Relaxed surfaces of HgSn8Sr15O32 (Pm)

Miller indices refer to the conventional cell with roughly a = 8.1 Å, b = 8.1 Å, c = 12.5 Å, beta = 90.2°. A slab's termination, or an adsorbate's site, needn't be the most stable one. Unless it was free, the lattice is the bulk crystal's, which may come from another functional.

A (001) slab (1 Hg, 32 O, 8 Sn and 15 Sr atoms), relaxed in r2SCAN with the first 18 atoms held:
56
Lattice="8.1049 0 0 0 8.1556 0 0 0 25.8184" pbc="T T F"
O 2.051 4.078 10.044
Sr 2.092 2.02 11.614
Sr 6.123 2.122 11.636
Sr 6.123 6.033 11.636
Sr 2.092 6.136 11.614
O 3.799 0 11.818
O 4.322 4.078 11.775
O 7.864 4.078 11.781
O 0.183 0 11.874
Hg 0.568 0 13.886
O 5.964 2.023 14.001
O 2.078 2.354 14.013
O 2.078 5.802 14.013
O 5.964 6.132 14.001
Sr 4.276 0 14.202
Sr 0.008 4.078 14.193
Sr 4.058 4.078 14.195
O 1.65 0 15.675
O 7.765 0 7.713
O 0.374 4.078 7.743
O 3.747 4.078 7.728
O 4.371 0 7.755
Sr 6.069 1.882 7.937
Sr 2.058 2.201 7.948
Sr 2.058 5.955 7.948
Sr 6.069 6.273 7.937
O 6.108 4.078 9.389
O 2.023 0 9.486
Sn 0.011 0 9.716
O 4.072 2.036 9.743
Sn 0.015 4.078 9.749
Sn 4.094 4.078 9.744
O 4.072 6.119 9.743
Sn 4.061 0 9.779
O 0.036 2.022 9.776
O 0.036 6.133 9.776
O 6.106 0 10.067
O 5.806 4.078 15.977
O 4.061 1.679 16.08
Sn 6.12 2.019 16.051
Sn 2.053 2.08 16.069
O 0.03 2.425 16.091
O 0.03 5.731 16.091
Sn 2.053 6.076 16.069
Sn 6.12 6.136 16.051
O 4.061 6.477 16.08
O 6.362 0 16.218
O 2.413 4.078 16.399
Sr 0.149 0 17.861
Sr 7.98 4.078 17.928
Sr 4.039 0 17.951
Sr 4.324 4.078 17.959
O 2.018 1.656 18.052
O 6.09 2.236 18.103
O 6.09 5.92 18.103
O 2.018 6.5 18.052

A (010) slab (2 Hg, 64 O, 16 Sn and 30 Sr atoms), relaxed in r2SCAN with the first 40 atoms held:
112
Lattice="8.1049 0 0 -0.0102 12.5944 0 0 0 30.0077" pbc="T T F"
O 8.094 6.262 13.519
O 2.058 8.343 13.502
Sr 2.043 1.883 13.749
O 6.052 4.238 13.663
Sr 6.103 10.72 13.733
O 4.063 0.003 13.82
Sn 2.008 6.303 13.784
Sn 6.084 6.321 13.83
O 5.944 8.355 13.832
Sr 2.072 10.743 13.836
O 0.017 12.567 13.834
Sr 6.076 1.852 13.915
O 4.019 6.275 14.082
O 1.991 4.275 14.152
Sn 0 0.042 15.856
O 2.015 0.231 15.856
O 4.305 2.012 15.856
O 7.835 2.062 15.856
Sr 4.059 4.426 15.856
Sr 0.049 4.493 15.856
O 6.209 6.127 15.856
O 1.629 6.681 15.856
Sr 4.255 8.155 15.856
Hg 0.548 8.47 15.856
O 0.162 10.483 15.856
O 3.779 10.538 15.856
O 6.091 12.294 15.856
Sn 4.049 12.571 15.856
O 1.991 4.275 17.559
O 4.019 6.275 17.629
Sr 6.076 1.852 17.796
O 4.063 0.003 17.891
Sn 2.008 6.303 17.927
Sn 6.084 6.321 17.881
O 5.944 8.355 17.879
Sr 2.072 10.743 17.875
O 0.017 12.567 17.877
Sr 2.043 1.883 17.962
Sr 6.103 10.72 17.978
O 8.094 6.262 18.192
O 5.98 6.087 7.64
O 1.828 6.879 7.623
O 2.03 0.017 7.699
Hg 0.821 8.658 7.659
O 6.141 12.45 7.712
Sn 0.038 0.042 7.764
O 4.163 1.957 7.842
Sn 4.077 12.546 7.761
O 8.058 2.065 7.921
Sr 4.175 4.34 7.937
Sr 8.014 4.513 7.886
Sr 4.286 8.17 7.859
O 4.006 10.546 7.903
O 0.035 10.482 7.994
O 2.006 4.34 9.194
O 4.004 6.26 9.585
Sr 6.11 1.782 9.654
Sr 2.027 1.886 9.686
Sn 6.069 6.327 9.677
Sn 1.994 6.357 9.713
O 5.897 8.35 9.742
O 4.071 0.015 9.777
O 6.043 4.201 9.79
Sr 6.126 10.719 9.763
Sr 2.097 10.783 9.781
O 0.036 12.568 9.77
O 8.084 6.209 9.921
O 2.073 8.369 10.098
O 2.165 5.92 11.745
Sn 0.023 0.017 11.797
Sn 4.077 0.032 11.795
O 6.105 0.304 11.799
O 0.275 2.06 11.792
O 3.812 2.076 11.805
Sr 4.187 4.452 11.816
Sr 7.987 4.452 11.803
O 5.899 6.336 11.752
Sr 0 8.166 11.773
Sr 4.054 8.17 11.793
O 4.271 10.581 11.811
O 7.875 10.567 11.816
O 2.035 12.351 11.813
O 6.036 4.236 18.021
O 2.073 8.36 18.178
O 6.093 0.173 19.879
O 0.183 2.058 19.945
O 2.22 6.076 19.91
O 5.89 6.358 19.907
O 2.028 12.424 19.906
Sn 0.013 0.012 19.977
Sn 4.066 0.016 19.981
O 3.89 2.063 19.961
Sr 4.152 4.471 19.986
Sr 8.051 4.48 20.007
Sr 4.027 8.102 19.958
Sr 8.097 8.106 19.982
O 7.966 10.549 20.005
O 4.174 10.551 20.014
O 6.089 4.255 21.738
O 2.017 8.292 21.696
Sr 2.03 10.673 21.727
Sr 2.034 1.892 21.77
Sr 6.094 1.862 21.792
O 8.099 6.298 21.846
O 6.093 8.346 21.837
Sr 6.074 10.704 21.758
O 1.989 4.231 21.919
Sn 2.042 6.251 21.919
Sn 6.059 6.315 21.922
O 4.096 0.041 22.043
O 8.094 0.04 22.038
O 4.054 6.285 22.116

A (110) slab (2 Hg, 64 O, 16 Sn and 30 Sr atoms), relaxed in r2SCAN with the first 48 atoms held:
112
Lattice="11.498 0 0 -0.0072 12.5944 0 0 0 26.9197" pbc="T T F"
O 5.582 8.324 11.743
O 8.854 2.024 11.822
O 3.114 2.061 11.814
O 0.153 4.244 11.922
Sr 8.74 8.157 11.934
O 11.454 8.361 11.877
Sn 2.923 0.028 12.007
Sr 5.75 1.857 12.027
Sr 11.469 1.879 11.966
Sr 8.679 4.436 11.998
Sn 0.052 6.279 12.019
Sn 5.832 6.296 12.015
Sr 2.916 8.173 12.009
Sn 8.659 12.588 12.013
Sr 0.118 10.748 12.071
Sr 5.832 10.716 12.062
Sr 2.778 4.444 12.15
O 2.743 10.587 12.182
O 8.458 10.56 12.217
O 5.997 4.256 12.251
O 4.203 6.325 13.232
O 9.913 6.338 13.226
O 4.365 0.002 13.444
O 7.239 0.288 13.449
O 10.116 0.033 13.471
O 1.484 0.306 13.455
O 1.401 6.473 13.535
O 7.087 6.64 13.598
O 8.442 4.257 14.681
O 0.255 10.539 14.686
O 6.001 10.55 14.688
O 3.023 4.246 14.774
Sn 8.678 6.298 14.844
Sr 2.871 10.749 14.806
Sr 8.629 10.718 14.841
Sr 8.669 1.858 14.928
Sr 5.824 4.44 14.87
Sn 2.926 6.28 14.874
Sr 0.03 8.108 14.913
Sn 0.064 12.559 14.876
Sn 5.799 12.582 14.891
Sr 2.981 1.881 14.958
O 11.448 2.118 14.997
Sr 5.709 8.164 14.984
O 3.067 8.363 14.968
O 5.638 2.019 15.059
O 8.951 8.326 15.09
Hg 11.176 4.131 15.27
O 7.628 0.045 8.042
O 1.201 6.32 8.046
O 1.969 12.561 8.069
O 6.751 5.887 8.157
Hg 6.104 4.034 8.736
O 8.648 8.178 8.99
O 5.699 10.547 9.05
Sr 8.754 10.647 8.988
O 11.355 10.559 8.955
Sr 3.095 10.661 9.043
O 11.323 1.881 9.142
Sr 0.11 4.383 9.142
Sn 0.275 12.519 9.088
Sn 5.995 12.545 9.135
Sr 8.83 1.837 9.23
Sr 3.021 1.906 9.231
O 5.596 2.085 9.249
O 8.97 4.238 9.154
Sn 2.809 6.192 9.213
Sn 8.519 6.178 9.179
Sr 5.711 8.035 9.22
Sr 0.124 8.121 9.19
O 3.155 8.247 9.23
O 2.621 4.192 9.366
O 4.564 6.061 10.319
O 10.298 6.307 10.312
O 9.959 12.362 10.423
O 4.265 12.488 10.355
O 7.025 0.017 10.824
O 1.285 12.585 10.818
O 7.517 6.345 10.896
O 1.684 6.422 10.861
O 10.449 5.936 15.956
O 4.585 6.203 16.079
O 9.989 12.398 16.114
O 4.241 12.283 16.157
O 1.388 0.035 16.46
O 7.166 0.003 16.49
O 7.474 6.314 16.566
O 1.737 6.355 16.616
O 8.603 2.028 17.644
O 0.065 8.309 17.564
O 5.929 8.347 17.636
Sr 5.889 1.907 17.687
O 2.878 1.986 17.67
Sr 2.941 4.475 17.75
Sn 11.447 6.285 17.748
Sr 2.936 8.239 17.693
Sr 8.668 8.252 17.709
Sn 8.921 0.032 17.789
Sr 0.231 1.928 17.776
Sr 8.572 4.453 17.819
Sn 5.662 6.329 17.766
Sr 0.131 10.763 17.76
Sr 5.951 10.787 17.796
Sn 3.157 12.577 17.811
O 6.044 4.343 17.872
O 0.414 4.355 18.048
O 2.607 10.663 18.003
O 8.473 10.673 17.961
O 9.735 6.337 18.735
O 4.839 0.053 18.868
O 10.594 0.095 18.851
O 4.014 6.381 18.851

A (100) slab (2 Hg, 64 O, 16 Sn and 30 Sr atoms), relaxed in r2SCAN with the first 40 atoms held:
112
Lattice="8.1556 0 0 0 12.5944 0 0 0 29.9866" pbc="T T F"
Sn 0 0.033 12.027
O 2.035 0.006 12.031
O 6.12 0.006 12.031
O 1.774 6.329 11.992
O 6.382 6.329 11.992
Sr 0 8.178 12.031
Sn 4.078 12.586 12.041
Sr 0 4.449 12.23
Sr 4.078 8.167 12.172
O 4.078 2.023 12.279
O 0 10.592 12.275
O 4.078 6.23 13.822
O 2.023 4.25 13.919
O 6.132 4.25 13.919
O 2.193 8.368 14.024
O 5.963 8.368 14.024
Sr 1.941 10.754 14.046
Sr 6.215 10.754 14.046
O 0 0.312 14.069
Sr 2.122 1.886 14.08
Sr 6.033 1.886 14.08
Sn 2.025 6.285 14.057
Sn 6.13 6.285 14.057
O 4.078 12.279 14.068
O 0 6.479 14.182
O 4.078 2.032 15.82
O 0 10.545 15.805
Sr 4.078 8.165 15.978
O 2.021 0.04 16.1
Sn 4.078 0.001 16.089
O 6.134 0.04 16.1
Sr 4.078 4.444 16.067
O 2.336 6.346 16.068
O 5.819 6.346 16.068
Sr 0 8.114 16.125
Sn 0 12.566 16.073
O 0 2.125 16.244
O 4.078 10.568 16.376
Hg 0 4.138 16.628
O 0 5.928 17.708
O 2.354 6.454 7.923
O 5.802 6.454 7.923
O 1.998 0.038 8.009
Sn 4.078 0.049 8.013
O 6.157 0.038 8.009
O 4.078 2.037 8.024
O 0 10.486 8.042
Sn 0 12.488 8.019
Sr 4.078 4.457 8.083
Sr 0 8.09 8.113
Sr 4.078 8.167 8.127
O 4.078 10.637 8.211
O 0 2.05 8.341
Hg 0 4.051 8.629
O 0 5.894 9.608
Sn 2.074 6.307 9.932
Sn 6.082 6.307 9.932
Sr 2.062 10.751 9.943
Sr 6.094 10.751 9.943
O 4.078 0.18 10.034
Sr 2.051 1.836 9.97
Sr 6.105 1.836 9.97
O 2.375 4.267 10.016
O 5.78 4.267 10.016
O 1.7 8.344 9.986
O 6.455 8.344 9.986
O 0 12.428 10.026
O 4.078 6.647 10.264
O 4.078 10.539 11.843
O 0 2.079 11.863
Sr 4.078 4.446 11.981
Sr 2.019 1.847 18.083
Sr 6.136 1.847 18.083
O 2.328 4.245 18.149
O 5.828 4.245 18.149
Sn 2.073 6.302 18.055
Sn 6.083 6.302 18.055
O 1.734 8.343 18.072
O 6.422 8.343 18.072
Sr 2.1 10.731 18.065
Sr 6.055 10.731 18.065
O 0 12.438 18.125
O 4.078 0.263 18.153
O 4.078 6.595 18.334
O 0 2.081 20.049
O 4.078 10.554 20.03
O 2.038 0.02 20.12
O 6.117 0.02 20.12
Sr 4.078 4.48 20.116
O 1.783 6.314 20.055
O 6.372 6.314 20.055
Sn 0 0.019 20.202
Sn 4.078 0.021 20.209
Sr 0 4.498 20.244
Sr 0 8.172 20.16
Sr 4.078 8.146 20.259
O 4.078 2.067 20.425
O 0 10.573 20.393
Sr 2.024 1.915 21.958
Sr 6.132 1.915 21.958
O 1.982 4.289 21.965
O 6.174 4.289 21.965
O 4.078 6.255 21.985
O 2.113 8.348 21.953
O 6.043 8.348 21.953
Sr 2.05 10.732 21.962
Sr 6.106 10.732 21.962
Sn 2.017 6.317 22.073
Sn 6.139 6.317 22.073
O 0 0.197 22.258
O 0 6.395 22.298
O 4.078 12.407 22.26
